Relaxed structures: Fm-3m CaS(100) on I4/mcm SrS2(112)

6 cells of CaS(100) on 2 of SrS2(112), with [001] along [11-1]; the film is strained by +1.4% and +1.2% in the plane and −0.2% along its normal. The learned potential PET-MAD placed the film on the substrate, for up to three pairs of terminations. DFT then relaxed up to 6 Å on each side of the interface, with the rest of the substrate held and the rest of the film rigid, and the same atoms of each slab alone.

The interface (42 Ca, 98 S and 28 Sr atoms), relaxed in r2SCAN+rVV10:
168
Lattice="5.7617 0 0 0 17.2615 0 0 0 51.2" pbc="T T F"
S 4.644 6.473 6.625
S 4.644 15.104 6.625
S 3.701 1.102 7.349
S 3.706 3.219 7.348
S 3.701 9.733 7.349
S 3.706 11.85 7.348
Sr 0.785 4.351 7.442
Sr 0.781 8.599 7.444
Sr 0.785 12.982 7.442
Sr 0.781 17.229 7.444
S 3.04 6.478 7.99
S 3.04 15.109 7.99
S 1.259 2.158 9.521
S 1.259 10.789 9.521
Sr 3.385 0.006 10.205
Sr 3.382 4.313 10.204
S 0.512 5.419 10.228
S 0.517 7.526 10.228
Sr 3.385 8.637 10.205
Sr 3.382 12.944 10.204
S 0.512 14.05 10.228
S 0.517 16.156 10.228
S 5.45 2.159 10.934
S 5.45 10.79 10.934
S 3.808 6.473 12.382
S 3.808 15.104 12.382
Sr 0.14 0 13.079
S 3.021 1.106 13.079
S 3.021 3.209 13.079
Sr 0.14 4.315 13.079
Sr 0.14 8.631 13.079
S 3.021 9.737 13.079
S 3.021 11.84 13.079
Sr 0.14 12.946 13.079
S 2.234 6.473 13.775
S 2.234 15.104 13.775
S 0.576 2.158 15.242
S 0.576 10.788 15.242
Sr 2.67 0 15.938
Sr 2.67 4.315 15.938
S 5.551 5.422 15.938
S 5.551 7.524 15.938
Sr 2.67 8.631 15.938
Sr 2.67 12.946 15.938
S 5.551 14.053 15.938
S 5.551 16.155 15.938
S 4.763 2.158 16.635
S 4.763 10.788 16.635
S 3.106 6.473 18.101
S 3.106 15.104 18.101
Sr 5.199 0 18.797
S 2.319 1.106 18.797
S 2.319 3.209 18.797
Sr 5.199 4.315 18.797
Sr 5.199 8.631 18.797
S 2.319 9.737 18.797
S 2.319 11.84 18.797
Sr 5.199 12.946 18.797
S 1.531 6.473 19.494
S 1.531 15.104 19.494
S 5.62 2.154 20.957
S 5.622 10.785 20.961
Sr 1.88 0.018 21.632
S 4.91 5.412 21.644
S 4.915 7.521 21.645
Sr 1.89 12.915 21.638
S 4.808 14.044 21.649
Sr 2.041 4.361 21.681
Sr 2.046 8.577 21.683
S 4.803 16.157 21.652
S 4.02 2.175 22.343
S 4.03 10.764 22.355
S 2.353 15.098 23.61
S 2.548 6.453 23.887
Sr 4.866 4.098 24.491
Sr 4.868 8.807 24.489
Sr 4.203 12.973 24.51
Sr 4.141 17.248 24.512
S 1.211 1.107 24.588
S 1.921 3.106 24.581
S 1.918 9.787 24.578
S 1.24 11.797 24.596
S 0.697 6.45 24.872
S 0.903 15.084 25.175
S 3.033 0.594 27.523
S 5.576 3.495 27.509
S 5.572 9.287 27.518
S 3.023 12.183 27.536
Ca 0.141 0.621 27.626
Ca 2.704 3.518 27.572
Ca 0.056 6.394 27.64
S 2.95 6.386 27.612
Ca 2.7 9.264 27.573
Ca 0.128 12.143 27.644
Ca 2.629 15.017 27.651
S 5.466 15.005 27.736
S 0.014 0.646 30.402
Ca 2.895 0.628 30.391
S 2.799 3.492 30.382
Ca 5.68 3.514 30.385
Ca 2.864 6.385 30.392
S 5.748 6.385 30.424
S 2.797 9.277 30.383
Ca 5.678 9.257 30.391
S 0.011 12.123 30.413
Ca 2.892 12.143 30.393
S 2.775 15.018 30.434
Ca 5.668 15.015 30.454
S 2.838 0.631 33.229
Ca 5.719 0.631 33.229
Ca 2.838 3.508 33.229
S 5.719 3.508 33.229
S 2.838 6.385 33.229
Ca 5.719 6.385 33.229
Ca 2.838 9.262 33.229
S 5.719 9.262 33.229
S 2.838 12.139 33.229
Ca 5.719 12.139 33.229
Ca 2.838 15.016 33.229
S 5.719 15.016 33.229
Ca 2.838 0.631 36.064
S 5.719 0.631 36.064
S 2.838 3.508 36.064
Ca 5.719 3.508 36.064
Ca 2.838 6.385 36.064
S 5.719 6.385 36.064
S 2.838 9.262 36.064
Ca 5.719 9.262 36.064
Ca 2.838 12.139 36.064
S 5.719 12.139 36.064
S 2.838 15.016 36.064
Ca 5.719 15.016 36.064
S 2.838 0.631 38.9
Ca 5.719 0.631 38.9
Ca 2.838 3.508 38.9
S 5.719 3.508 38.9
S 2.838 6.385 38.9
Ca 5.719 6.385 38.9
Ca 2.838 9.262 38.9
S 5.719 9.262 38.9
S 2.838 12.139 38.9
Ca 5.719 12.139 38.9
Ca 2.838 15.016 38.9
S 5.719 15.016 38.9
Ca 2.842 0.632 41.746
S 5.72 0.632 41.712
S 2.839 3.509 41.712
Ca 5.723 3.509 41.746
Ca 2.842 6.386 41.746
S 5.72 6.386 41.712
S 2.839 9.263 41.712
Ca 5.723 9.263 41.746
Ca 2.842 12.14 41.746
S 5.72 12.14 41.712
S 2.839 15.017 41.712
Ca 5.723 15.017 41.746
Ca 5.723 0.63 44.49
Ca 2.842 3.507 44.49
Ca 5.723 6.384 44.49
Ca 2.842 9.261 44.49
Ca 5.723 12.138 44.49
Ca 2.842 15.015 44.49
S 2.842 0.632 44.573
S 5.723 3.509 44.573
S 2.842 6.386 44.573
S 5.723 9.263 44.573
S 2.842 12.14 44.573
S 5.723 15.017 44.573

The strained slab of Fm-3m CaS(100) alone (42 Ca and 42 S atoms), relaxed in r2SCAN+rVV10:
84
Lattice="5.7617 0 0 0 17.2615 0 0 0 30.24" pbc="T T F"
S 2.839 0.626 6.61
S 5.716 3.502 6.612
S 2.836 6.38 6.611
S 5.719 9.255 6.611
S 2.838 12.132 6.611
S 5.718 15.01 6.611
Ca 5.72 0.624 6.695
Ca 2.841 3.501 6.696
Ca 5.718 6.377 6.696
Ca 2.839 9.253 6.696
Ca 5.72 12.131 6.696
Ca 2.839 15.008 6.696
Ca 2.836 0.625 9.439
Ca 5.717 3.502 9.439
Ca 2.836 6.378 9.439
Ca 5.717 9.255 9.439
Ca 2.837 12.132 9.439
Ca 5.718 15.009 9.44
S 5.716 0.626 9.471
S 2.836 3.503 9.471
S 5.717 6.38 9.471
S 2.836 9.257 9.472
S 5.717 12.133 9.472
S 2.836 15.011 9.471
S 2.835 0.625 12.286
Ca 5.716 0.625 12.286
Ca 2.835 3.502 12.286
S 5.716 3.502 12.286
S 2.835 6.379 12.286
Ca 5.716 6.379 12.286
Ca 2.835 9.256 12.286
S 5.716 9.256 12.286
S 2.835 12.133 12.286
Ca 5.716 12.133 12.286
Ca 2.835 15.01 12.286
S 5.716 15.01 12.286
Ca 2.835 0.625 15.121
S 5.716 0.625 15.121
S 2.835 3.502 15.121
Ca 5.716 3.502 15.121
Ca 2.835 6.379 15.121
S 5.716 6.379 15.121
S 2.835 9.256 15.121
Ca 5.716 9.256 15.121
Ca 2.835 12.133 15.121
S 5.716 12.133 15.121
S 2.835 15.01 15.121
Ca 5.716 15.01 15.121
S 2.835 0.625 17.957
Ca 5.716 0.625 17.957
Ca 2.835 3.502 17.957
S 5.716 3.502 17.957
S 2.835 6.379 17.957
Ca 5.716 6.379 17.957
Ca 2.835 9.256 17.957
S 5.716 9.256 17.957
S 2.835 12.133 17.957
Ca 5.716 12.133 17.957
Ca 2.835 15.01 17.957
S 5.716 15.01 17.957
Ca 2.84 0.626 20.803
S 5.717 0.626 20.769
S 2.836 3.503 20.769
Ca 5.72 3.503 20.803
Ca 2.84 6.38 20.803
S 5.717 6.38 20.769
S 2.836 9.257 20.769
Ca 5.72 9.257 20.803
Ca 2.84 12.134 20.803
S 5.717 12.134 20.769
S 2.836 15.011 20.769
Ca 5.72 15.011 20.803
Ca 5.721 0.625 23.547
Ca 2.84 3.502 23.547
Ca 5.721 6.378 23.547
Ca 2.84 9.255 23.547
Ca 5.721 12.132 23.547
Ca 2.84 15.009 23.547
S 2.839 0.626 23.63
S 5.72 3.503 23.63
S 2.839 6.38 23.63
S 5.72 9.257 23.63
S 2.839 12.134 23.63
S 5.72 15.011 23.63
